Relaxed crystal structures

ScZrTe2 (P63/mmc), relaxed in r2SCAN:
{"group": "P6_3/mmc", "cell": {"a": 3.881, "c": 15.158}, "sites": [["Sc", "2a", 0, 0, 0], ["Zr", "2b", 0, 0, 0.25], ["Te", "4f", "1/3", "2/3", 0.1243]]}

ZrTe (P63/mmc), relaxed in r2SCAN:
{"group": "P6_3/mmc", "cell": {"a": 3.781, "c": 15.633}, "sites": [["Zr", "2a", 0, 0, 0], ["Zr", "2b", 0, 0, 0.25], ["Te", "4f", "1/3", "2/3", 0.1255]]}

ZrTe (P63/mmc), relaxed in r2SCAN:
{"group": "P6_3/mmc", "cell": {"a": 3.787, "c": 23.397}, "sites": [["Zr", "2a", 0, 0, 0], ["Zr", "4e", 0, 0, 0.1666], ["Te", "4f", "1/3", "2/3", 0.0838], ["Te", "2c", "1/3", "2/3", 0.25]]}

ZrSe (P63/mmc), relaxed in r2SCAN:
{"group": "P6_3/mmc", "cell": {"a": 3.523, "c": 7.431}, "sites": [["Zr", "2a", 0, 0, 0], ["Se", "2c", "1/3", "2/3", 0.25]]}

ZrBi (P63/mmc), relaxed in r2SCAN:
{"group": "P6_3/mmc", "cell": {"a": 4.337, "c": 6.727}, "sites": [["Zr", "2a", 0, 0, 0], ["Bi", "2c", "1/3", "2/3", 0.25]]}

Zr2BiAs (P63/mmc), relaxed in r2SCAN:
{"group": "P6_3/mmc", "cell": {"a": 3.966, "c": 13.583}, "sites": [["Zr", "4f", "1/3", "2/3", 0.1035], ["As", "2a", 0, 0, 0], ["Bi", "2d", "1/3", "2/3", 0.75]]}

Zr2TiTe3 (P63/mmc), relaxed in r2SCAN:
{"group": "P6_3/mmc", "cell": {"a": 3.849, "c": 22.361}, "sites": [["Ti", "2a", 0, 0, 0], ["Zr", "4e", 0, 0, 0.1639], ["Te", "4f", "1/3", "2/3", 0.0794], ["Te", "2c", "1/3", "2/3", 0.25]]}

Zr3Bi2Te (P63/mmc), no spin, relaxed in r2SCAN:
{"group": "P6_3/mmc", "cell": {"a": 4.236, "c": 20.559}, "sites": [["Zr", "2a", 0, 0, 0], ["Zr", "4e", 0, 0, 0.1698], ["Bi", "4f", "1/3", "2/3", 0.0845], ["Te", "2d", "1/3", "2/3", 0.75]]}

Zr2TiBi3 (P63/mmc), relaxed in r2SCAN:
{"group": "P6_3/mmc", "cell": {"a": 4.276, "c": 19.821}, "sites": [["Ti", "2a", 0, 0, 0], ["Zr", "4e", 0, 0, 0.163], ["Bi", "4f", "1/3", "2/3", 0.0765], ["Bi", "2d", "1/3", "2/3", 0.75]]}

ZrSe (P63/mmc), no spin, relaxed in r2SCAN:
{"group": "P6_3/mmc", "cell": {"a": 3.571, "c": 7.379}, "sites": [["Se", "2a", 0, 0, 0], ["Zr", "2c", "1/3", "2/3", 0.25]]}
